Relaxed structures from a DFT study of these cases:
- C in place of one Ta atom 0.6 Å below the N-terminated ε-TaN(10-11) surface
- C in place of one Ta atom 0.9 Å below the N-terminated ε-TaN(10-11) surface
- C in place of one Ta atom 3.3 Å below the N-terminated ε-TaN(10-11) surface
- C in place of one Ta atom 3.7 Å below the N-terminated ε-TaN(10-11) surface

They can include metastable forms, forms that only their symmetry keeps from distorting, and reference structures, such as a clean host or a free molecule. Many lattices were held, and may come from another functional. Learned potentials proposed many of the starting structures, and made any amorphous part.

A slab (1 C, 45 N and 44 Ta atoms), relaxed in rev-vdW-DF2 with the first 33 atoms held:
90
Lattice="9.488 0 0 -3.4012 8.8574 0 0 0 25.2" pbc="T T F"
N 0.359 2.33 5.5
N 5.551 5.282 5.5
N 1.255 8.235 5.5
Ta 6.535 0.306 6.053
Ta 2.239 3.258 6.053
Ta -2.057 6.211 6.053
Ta 0.359 0.523 6.462
N 7.238 2.316 6.462
Ta 5.551 3.475 6.462
N 2.942 5.268 6.462
Ta 1.254 6.428 6.462
N -1.355 8.221 6.462
Ta 3.671 0.74 6.87
Ta -0.625 3.692 6.87
Ta 4.566 6.645 6.87
N 3.864 2.828 7.423
N -0.433 5.78 7.423
N 4.759 8.732 7.423
N 5.551 0.68 7.949
N 1.254 3.633 7.949
N 6.446 6.585 7.949
Ta 7.431 1.608 8.502
Ta 3.134 4.561 8.502
Ta -1.162 7.513 8.502
N 2.942 0.666 8.91
Ta 1.254 1.825 8.91
N -1.355 3.619 8.91
Ta 6.446 4.778 8.91
N 3.837 6.571 8.91
Ta 2.15 7.73 8.91
Ta 4.566 2.043 9.318
Ta 0.27 4.995 9.318
Ta 5.462 7.948 9.318
N -0.433 1.182 9.873
N 4.766 4.129 9.881
N 0.468 7.081 9.877
N 6.444 1.984 10.41
N 2.149 4.929 10.403
N -2.146 7.885 10.399
Ta -0.262 8.817 10.948
Ta 8.322 2.92 10.958
Ta 4.034 5.861 10.952
Ta 6.447 0.174 11.353
N 3.841 1.972 11.364
Ta 2.151 3.123 11.355
N -0.462 4.925 11.365
Ta -2.148 6.08 11.358
N 4.731 7.877 11.353
Ta 0.273 0.395 11.763
Ta 5.47 3.36 11.804
Ta 1.167 6.294 11.775
N 0.462 2.486 12.321
N 5.667 5.436 12.338
N 1.366 8.386 12.323
N 2.158 0.334 12.834
N 3.04 6.224 12.839
N 7.341 3.299 12.873
Ta 4.045 1.27 13.407
Ta -0.278 4.215 13.434
Ta 4.932 7.167 13.394
N 9.049 0.302 13.81
Ta 7.373 1.472 13.799
N 4.73 3.29 13.833
Ta 3.019 4.415 13.794
N 0.421 6.211 13.829
Ta -1.256 7.382 13.786
Ta 1.169 1.679 14.208
Ta 2.074 7.586 14.224
Ta 6.362 4.71 14.34
N 5.678 0.84 14.743
N 6.528 6.765 14.7
N 1.328 3.777 14.765
N 3.042 1.626 15.259
N -1.243 4.498 15.306
N 3.966 7.483 15.292
Ta 5.923 8.458 15.849
Ta 4.913 2.629 15.909
Ta 0.537 5.608 15.932
Ta -0.302 8.633 16.146
Ta 8.207 2.67 16.191
N 5.396 4.568 16.222
Ta 3.776 5.622 16.213
N 0.454 1.577 16.256
N 1.41 7.598 16.259
Ta 6.422 0.136 16.539
Ta 2.039 3.052 16.556
C -1.103 6.68 16.957
N 6.542 2.035 17.095
N 2.125 4.94 17.145
N -2.004 7.545 17.116

A slab (1 C, 45 N and 44 Ta atoms), relaxed in rev-vdW-DF2 with the first 33 atoms held:
90
Lattice="9.488 0 0 -3.4012 8.8574 0 0 0 25.2" pbc="T T F"
N 0.359 2.33 5.5
N 5.551 5.282 5.5
N 1.255 8.235 5.5
Ta 6.535 0.306 6.053
Ta 2.239 3.258 6.053
Ta -2.057 6.211 6.053
Ta 0.359 0.523 6.462
N 7.238 2.316 6.462
Ta 5.551 3.475 6.462
N 2.942 5.268 6.462
Ta 1.254 6.428 6.462
N -1.355 8.221 6.462
Ta 3.671 0.74 6.87
Ta -0.625 3.692 6.87
Ta 4.566 6.645 6.87
N 3.864 2.828 7.423
N -0.433 5.78 7.423
N 4.759 8.732 7.423
N 5.551 0.68 7.949
N 1.254 3.633 7.949
N 6.446 6.585 7.949
Ta 7.431 1.608 8.502
Ta 3.134 4.561 8.502
Ta -1.162 7.513 8.502
N 2.942 0.666 8.91
Ta 1.254 1.825 8.91
N -1.355 3.619 8.91
Ta 6.446 4.778 8.91
N 3.837 6.571 8.91
Ta 2.15 7.73 8.91
Ta 4.566 2.043 9.318
Ta 0.27 4.995 9.318
Ta 5.462 7.948 9.318
N -0.429 1.177 9.878
N 4.766 4.135 9.878
N 0.466 7.084 9.876
N 6.446 1.981 10.404
N 2.151 4.931 10.402
N -2.147 7.889 10.405
Ta -0.27 8.826 10.948
Ta 8.328 2.911 10.951
Ta 4.036 5.87 10.956
Ta 6.442 0.173 11.354
N 3.838 1.977 11.362
Ta 2.151 3.125 11.355
N -0.453 4.917 11.373
Ta -2.127 6.097 11.382
N 4.728 7.877 11.378
Ta 0.268 0.393 11.778
Ta 5.477 3.36 11.776
Ta 1.166 6.297 11.766
N 0.473 2.475 12.328
N 5.672 5.454 12.341
N 1.353 8.386 12.302
N 3.048 6.237 12.847
N 2.153 0.332 12.865
N 7.355 3.285 12.851
Ta 4.02 1.274 13.416
Ta -0.256 4.194 13.423
Ta 4.916 7.17 13.438
N 9.013 0.311 13.804
Ta 7.327 1.474 13.819
N 4.764 3.294 13.793
Ta 3.058 4.424 13.794
N 0.444 6.194 13.79
Ta -1.213 7.389 13.79
Ta 6.4 4.669 14.249
Ta 2.021 7.594 14.206
Ta 1.144 1.675 14.251
N 5.61 0.816 14.743
N 1.378 3.732 14.739
N 6.581 6.776 14.743
N 3.054 1.655 15.271
N 3.853 7.493 15.342
N -1.206 4.54 15.376
Ta 4.901 2.67 15.825
Ta 0.774 5.484 15.827
Ta 5.638 8.595 15.987
Ta 8.09 2.673 16.232
N 5.618 4.599 16.229
Ta 3.914 5.616 16.237
N 0.369 1.652 16.312
N 1.076 7.601 16.282
C -0.253 7.32 16.413
Ta 2.115 2.999 16.52
Ta -2.036 6.28 16.51
Ta 6.237 0.153 16.561
N 2.281 4.924 17.128
N 6.398 1.998 17.155
N 6.115 7.394 17.405

A slab (1 C, 45 N and 44 Ta atoms), relaxed in rev-vdW-DF2 with the first 33 atoms held:
90
Lattice="9.488 0 0 -3.4012 8.8574 0 0 0 25.2" pbc="T T F"
N 0.359 2.33 5.5
N 5.551 5.282 5.5
N 1.255 8.235 5.5
Ta 6.535 0.306 6.053
Ta 2.239 3.258 6.053
Ta -2.057 6.211 6.053
Ta 0.359 0.523 6.462
N 7.238 2.316 6.462
Ta 5.551 3.475 6.462
N 2.942 5.268 6.462
Ta 1.254 6.428 6.462
N -1.355 8.221 6.462
Ta 3.671 0.74 6.87
Ta -0.625 3.692 6.87
Ta 4.566 6.645 6.87
N 3.864 2.828 7.423
N -0.433 5.78 7.423
N 4.759 8.732 7.423
N 5.551 0.68 7.949
N 1.254 3.633 7.949
N 6.446 6.585 7.949
Ta 7.431 1.608 8.502
Ta 3.134 4.561 8.502
Ta -1.162 7.513 8.502
N 2.942 0.666 8.91
Ta 1.254 1.825 8.91
N -1.355 3.619 8.91
Ta 6.446 4.778 8.91
N 3.837 6.571 8.91
Ta 2.15 7.73 8.91
Ta 4.566 2.043 9.318
Ta 0.27 4.995 9.318
Ta 5.462 7.948 9.318
N -0.429 1.18 9.874
N 4.761 4.13 9.875
N 0.466 7.078 9.869
N 6.447 1.971 10.403
N 2.148 4.925 10.406
N -2.143 7.88 10.416
Ta 8.325 2.921 10.947
Ta 4.028 5.864 10.955
Ta -0.272 8.826 10.961
Ta -2.161 6.066 11.327
Ta 6.444 0.165 11.363
N 3.853 1.98 11.353
Ta 2.152 3.117 11.358
N -0.475 4.945 11.378
N 4.732 7.873 11.357
Ta 0.292 0.405 11.772
Ta 5.468 3.345 11.77
Ta 1.162 6.313 11.765
N 0.45 2.506 12.301
N 5.665 5.435 12.319
N 1.353 8.379 12.34
N 2.155 0.396 12.809
N 7.344 3.278 12.838
N 3.047 6.237 12.854
Ta 4.016 1.252 13.384
Ta -0.28 4.213 13.423
Ta 4.962 7.161 13.415
N 9.065 0.306 13.799
Ta 7.369 1.467 13.793
N 4.736 3.239 13.802
Ta 3.066 4.423 13.805
N 0.259 6.329 13.807
Ta 1.178 1.694 14.164
Ta 6.339 4.632 14.23
Ta 2.104 7.572 14.258
C -0.221 7.328 14.58
N 5.663 0.811 14.743
N 1.363 3.791 14.751
N 6.518 6.695 14.775
N 3.04 1.518 15.268
N -1.254 4.577 15.304
N 3.968 7.505 15.274
Ta 4.956 2.604 15.877
Ta 0.728 5.575 15.914
Ta 5.875 8.573 15.867
Ta 8.189 2.704 16.197
Ta 3.891 5.649 16.224
Ta -0.274 8.465 16.174
N 0.446 1.67 16.267
N 5.606 4.581 16.289
Ta 6.432 0.116 16.546
Ta 2.093 3.029 16.528
Ta -2.266 6.04 16.478
N 1.574 7.5 16.508
N -2.022 7.94 17.03
N 6.546 2.035 17.104
N 2.271 4.91 17.132

A slab (1 C, 45 N and 44 Ta atoms), relaxed in rev-vdW-DF2 with the first 33 atoms held:
90
Lattice="9.488 0 0 -3.4012 8.8574 0 0 0 25.2" pbc="T T F"
N 0.359 2.33 5.5
N 5.551 5.282 5.5
N 1.255 8.235 5.5
Ta 6.535 0.306 6.053
Ta 2.239 3.258 6.053
Ta -2.057 6.211 6.053
Ta 0.359 0.523 6.462
N 7.238 2.316 6.462
Ta 5.551 3.475 6.462
N 2.942 5.268 6.462
Ta 1.254 6.428 6.462
N -1.355 8.221 6.462
Ta 3.671 0.74 6.87
Ta -0.625 3.692 6.87
Ta 4.566 6.645 6.87
N 3.864 2.828 7.423
N -0.433 5.78 7.423
N 4.759 8.732 7.423
N 5.551 0.68 7.949
N 1.254 3.633 7.949
N 6.446 6.585 7.949
Ta 7.431 1.608 8.502
Ta 3.134 4.561 8.502
Ta -1.162 7.513 8.502
N 2.942 0.666 8.91
Ta 1.254 1.825 8.91
N -1.355 3.619 8.91
Ta 6.446 4.778 8.91
N 3.837 6.571 8.91
Ta 2.15 7.73 8.91
Ta 4.566 2.043 9.318
Ta 0.27 4.995 9.318
Ta 5.462 7.948 9.318
N -0.427 1.178 9.875
N 4.759 4.128 9.875
N 0.465 7.08 9.865
N 6.446 1.981 10.404
N 2.149 4.931 10.401
N -2.145 7.876 10.425
Ta 4.032 5.866 10.946
Ta -0.252 8.803 10.946
Ta 8.337 2.916 10.953
Ta -2.152 6.068 11.327
Ta 6.441 0.176 11.361
N 3.834 1.965 11.376
Ta 2.152 3.125 11.36
N -0.461 4.932 11.374
N 4.726 7.882 11.353
Ta 0.252 0.388 11.783
Ta 5.468 3.36 11.769
Ta 1.167 6.298 11.783
N 0.473 2.482 12.335
N 5.669 5.453 12.316
N 1.345 8.397 12.327
N 7.343 3.292 12.835
N 3.062 6.249 12.831
N 2.162 0.128 12.966
Ta 4.043 1.307 13.423
Ta -0.262 4.245 13.422
Ta 4.927 7.175 13.413
N 9.05 0.32 13.817
Ta 7.357 1.487 13.793
N 4.732 3.285 13.801
Ta 3.047 4.453 13.799
N 0.474 6.196 13.792
Ta 1.163 1.728 14.237
Ta 6.337 4.651 14.226
Ta 2.047 7.596 14.19
C -0.931 8.526 14.177
N 5.646 0.855 14.741
N 1.354 3.797 14.755
N 6.466 6.712 14.795
N 3.062 1.758 15.331
N -1.267 4.596 15.29
N 3.897 7.519 15.261
Ta 0.659 5.63 15.822
Ta 4.956 2.678 15.9
Ta 5.783 8.571 15.875
Ta -0.46 8.626 16.111
Ta 8.176 2.725 16.2
Ta 3.882 5.671 16.211
N 1.302 7.613 16.22
N 0.439 1.685 16.284
N 5.61 4.608 16.306
Ta 6.379 0.14 16.53
Ta -2.279 6.07 16.47
Ta 2.054 3.129 16.574
N -2.111 7.975 17.044
N 6.531 2.039 17.102
N 2.211 5.044 17.092

A slab (1 C, 45 N and 44 Ta atoms), relaxed in rev-vdW-DF2 with the first 33 atoms held:
90
Lattice="9.488 0 0 -3.4012 8.8574 0 0 0 25.2" pbc="T T F"
N 0.359 2.33 5.5
N 5.551 5.282 5.5
N 1.255 8.235 5.5
Ta 6.535 0.306 6.053
Ta 2.239 3.258 6.053
Ta -2.057 6.211 6.053
Ta 0.359 0.523 6.462
N 7.238 2.316 6.462
Ta 5.551 3.475 6.462
N 2.942 5.268 6.462
Ta 1.254 6.428 6.462
N -1.355 8.221 6.462
Ta 3.671 0.74 6.87
Ta -0.625 3.692 6.87
Ta 4.566 6.645 6.87
N 3.864 2.828 7.423
N -0.433 5.78 7.423
N 4.759 8.732 7.423
N 5.551 0.68 7.949
N 1.254 3.633 7.949
N 6.446 6.585 7.949
Ta 7.431 1.608 8.502
Ta 3.134 4.561 8.502
Ta -1.162 7.513 8.502
N 2.942 0.666 8.91
Ta 1.254 1.825 8.91
N -1.355 3.619 8.91
Ta 6.446 4.778 8.91
N 3.837 6.571 8.91
Ta 2.15 7.73 8.91
Ta 4.566 2.043 9.318
Ta 0.27 4.995 9.318
Ta 5.462 7.948 9.318
N -0.428 1.174 9.882
N 4.762 4.133 9.874
N 0.467 7.083 9.874
N 6.441 1.982 10.409
N 2.146 4.913 10.394
N -2.137 7.891 10.416
Ta 8.321 2.911 10.949
Ta 4.02 5.859 10.951
Ta -0.224 8.852 11
N 3.852 1.972 11.304
Ta 6.44 0.17 11.35
Ta 2.175 3.102 11.352
N -0.476 4.917 11.359
Ta -2.161 6.08 11.364
N 4.734 7.879 11.361
Ta 0.276 0.385 11.79
Ta 5.405 3.312 11.801
Ta 1.17 6.279 11.761
N 1.384 8.312 12.213
N 0.469 2.474 12.313
N 5.633 5.435 12.315
N 7.328 3.281 12.832
N 3.022 6.252 12.858
N 2.338 0.355 12.992
Ta -0.275 4.218 13.409
Ta 4.879 7.177 13.413
N 9.028 0.305 13.805
Ta 7.358 1.481 13.809
N 4.763 3.288 13.8
Ta 3.071 4.413 13.785
N 0.407 6.232 13.827
Ta -1.327 7.317 13.841
C 3.278 0.371 14.153
Ta 1.093 1.722 14.219
Ta 6.339 4.641 14.207
Ta 1.941 7.774 14.163
N 1.36 3.787 14.741
N 5.734 0.861 14.826
N 6.474 6.714 14.776
N 3.106 1.457 15.094
N -1.263 4.554 15.315
N 3.865 7.511 15.273
Ta 4.927 2.6 15.782
Ta 0.658 5.605 15.882
Ta 5.813 8.525 15.897
Ta 8.185 2.687 16.222
Ta 3.876 5.663 16.194
N 0.46 1.648 16.3
N 5.588 4.604 16.264
N 1.272 7.608 16.292
Ta -0.511 8.557 16.298
Ta 2.095 3.062 16.512
Ta 6.369 0.126 16.569
Ta -2.273 5.995 16.557
N 6.531 2.033 17.096
N 2.24 4.943 17.095
N -2.155 7.887 17.183

A slab (1 C, 45 N and 44 Ta atoms), relaxed in rev-vdW-DF2 with the first 33 atoms held:
90
Lattice="9.488 0 0 -3.4012 8.8574 0 0 0 25.2" pbc="T T F"
N 0.359 2.33 5.5
N 5.551 5.282 5.5
N 1.255 8.235 5.5
Ta 6.535 0.306 6.053
Ta 2.239 3.258 6.053
Ta -2.057 6.211 6.053
Ta 0.359 0.523 6.462
N 7.238 2.316 6.462
Ta 5.551 3.475 6.462
N 2.942 5.268 6.462
Ta 1.254 6.428 6.462
N -1.355 8.221 6.462
Ta 3.671 0.74 6.87
Ta -0.625 3.692 6.87
Ta 4.566 6.645 6.87
N 3.864 2.828 7.423
N -0.433 5.78 7.423
N 4.759 8.732 7.423
N 5.551 0.68 7.949
N 1.254 3.633 7.949
N 6.446 6.585 7.949
Ta 7.431 1.608 8.502
Ta 3.134 4.561 8.502
Ta -1.162 7.513 8.502
N 2.942 0.666 8.91
Ta 1.254 1.825 8.91
N -1.355 3.619 8.91
Ta 6.446 4.778 8.91
N 3.837 6.571 8.91
Ta 2.15 7.73 8.91
Ta 4.566 2.043 9.318
Ta 0.27 4.995 9.318
Ta 5.462 7.948 9.318
N -0.431 1.186 9.872
N 4.773 4.123 9.892
N 0.46 7.075 9.866
N 6.445 1.972 10.425
N 2.163 4.912 10.384
N -2.147 7.89 10.397
Ta 4.05 5.859 10.947
Ta 8.326 2.921 10.967
Ta -0.254 8.852 11.001
N 3.821 1.982 11.279
Ta -2.137 6.082 11.345
Ta 6.374 0.168 11.391
Ta 2.172 3.112 11.362
N -0.458 4.913 11.357
N 4.71 7.896 11.369
Ta 1.174 6.254 11.739
Ta 0.282 0.409 11.777
Ta 5.408 3.258 11.876
N 1.273 8.231 12.24
N 0.49 2.494 12.34
N 5.671 5.439 12.304
N 2.136 0.371 12.806
N 3.068 6.269 12.825
N 7.386 3.35 12.869
C 5.776 1.207 13.169
Ta -0.233 4.234 13.432
Ta 4.972 7.183 13.39
N 9.155 0.326 13.835
Ta 3.089 4.485 13.805
N 0.457 6.249 13.797
Ta -1.217 7.452 13.781
Ta 7.615 1.591 13.936
N 4.778 3.412 13.861
Ta 2.024 7.669 14.115
Ta 1.312 1.69 14.231
Ta 6.395 4.725 14.219
N 5.566 1.018 14.535
N 6.59 6.808 14.747
N 1.398 3.818 14.766
N 3.952 7.611 15.193
N -1.21 4.625 15.326
N 3.068 1.701 15.549
Ta 4.919 2.737 15.819
Ta 0.688 5.69 15.869
Ta 5.887 8.606 15.892
Ta 3.895 5.782 16.196
N 1.364 7.698 16.171
Ta -0.417 8.645 16.202
N 0.453 1.739 16.341
Ta 8.229 2.798 16.298
N 5.625 4.729 16.271
Ta 6.416 0.259 16.384
Ta 2.037 3.188 16.588
Ta -2.198 6.103 16.554
N 6.492 2.101 17.072
N 2.254 5.111 17.108
N -2.048 7.98 17.15

A slab (1 C, 45 N and 44 Ta atoms), relaxed in rev-vdW-DF2 with the first 33 atoms held:
90
Lattice="9.488 0 0 -3.4012 8.8574 0 0 0 25.2" pbc="T T F"
N 0.359 2.33 5.5
N 5.551 5.282 5.5
N 1.255 8.235 5.5
Ta 6.535 0.306 6.053
Ta 2.239 3.258 6.053
Ta -2.057 6.211 6.053
Ta 0.359 0.523 6.462
N 7.238 2.316 6.462
Ta 5.551 3.475 6.462
N 2.942 5.268 6.462
Ta 1.254 6.428 6.462
N -1.355 8.221 6.462
Ta 3.671 0.74 6.87
Ta -0.625 3.692 6.87
Ta 4.566 6.645 6.87
N 3.864 2.828 7.423
N -0.433 5.78 7.423
N 4.759 8.732 7.423
N 5.551 0.68 7.949
N 1.254 3.633 7.949
N 6.446 6.585 7.949
Ta 7.431 1.608 8.502
Ta 3.134 4.561 8.502
Ta -1.162 7.513 8.502
N 2.942 0.666 8.91
Ta 1.254 1.825 8.91
N -1.355 3.619 8.91
Ta 6.446 4.778 8.91
N 3.837 6.571 8.91
Ta 2.15 7.73 8.91
Ta 4.566 2.043 9.318
Ta 0.27 4.995 9.318
Ta 5.462 7.948 9.318
N -0.436 1.179 9.868
N 4.764 4.132 9.869
N 0.466 7.088 9.88
N 6.438 1.976 10.412
N 2.154 4.906 10.398
N -2.145 7.892 10.403
Ta 8.322 2.91 10.947
Ta 4.028 5.856 10.948
Ta -0.243 8.855 11.031
N 3.858 1.975 11.303
Ta -2.145 6.082 11.342
Ta 6.412 0.162 11.365
Ta 2.176 3.093 11.359
N -0.463 4.918 11.356
N 4.706 7.871 11.353
Ta 0.245 0.392 11.777
Ta 5.417 3.318 11.792
Ta 1.181 6.278 11.768
N 0.474 2.481 12.323
N 5.661 5.447 12.299
N 1.362 8.319 12.302
N 2.083 0.33 12.823
N 7.336 3.283 12.82
N 3.051 6.207 12.857
Ta -0.268 4.214 13.401
Ta 4.912 7.168 13.4
N 9.025 0.331 13.821
Ta 7.34 1.482 13.813
N 4.808 3.316 13.791
Ta 3.08 4.386 13.812
N 0.433 6.23 13.798
Ta -1.252 7.408 13.777
Ta 1.209 1.655 14.225
Ta 6.378 4.67 14.182
Ta 2.037 7.655 14.181
N 1.326 3.779 14.744
N 6.549 6.76 14.736
N 5.71 0.787 14.817
N -1.253 4.571 15.284
N 3.924 7.488 15.256
C 3.083 1.686 15.396
Ta 4.995 2.589 15.728
Ta 0.637 5.618 15.863
Ta 5.832 8.527 15.888
Ta 8.151 2.703 16.207
Ta 3.874 5.66 16.2
N 0.382 1.66 16.269
N 5.619 4.608 16.252
N 1.325 7.598 16.271
Ta -0.457 8.546 16.287
Ta -2.256 6.022 16.539
Ta 6.438 0.073 16.569
Ta 1.94 3.064 16.591
N 3.408 1.657 16.904
N 6.549 1.954 17.117
N 2.236 4.991 17.095
N -2.124 7.894 17.159
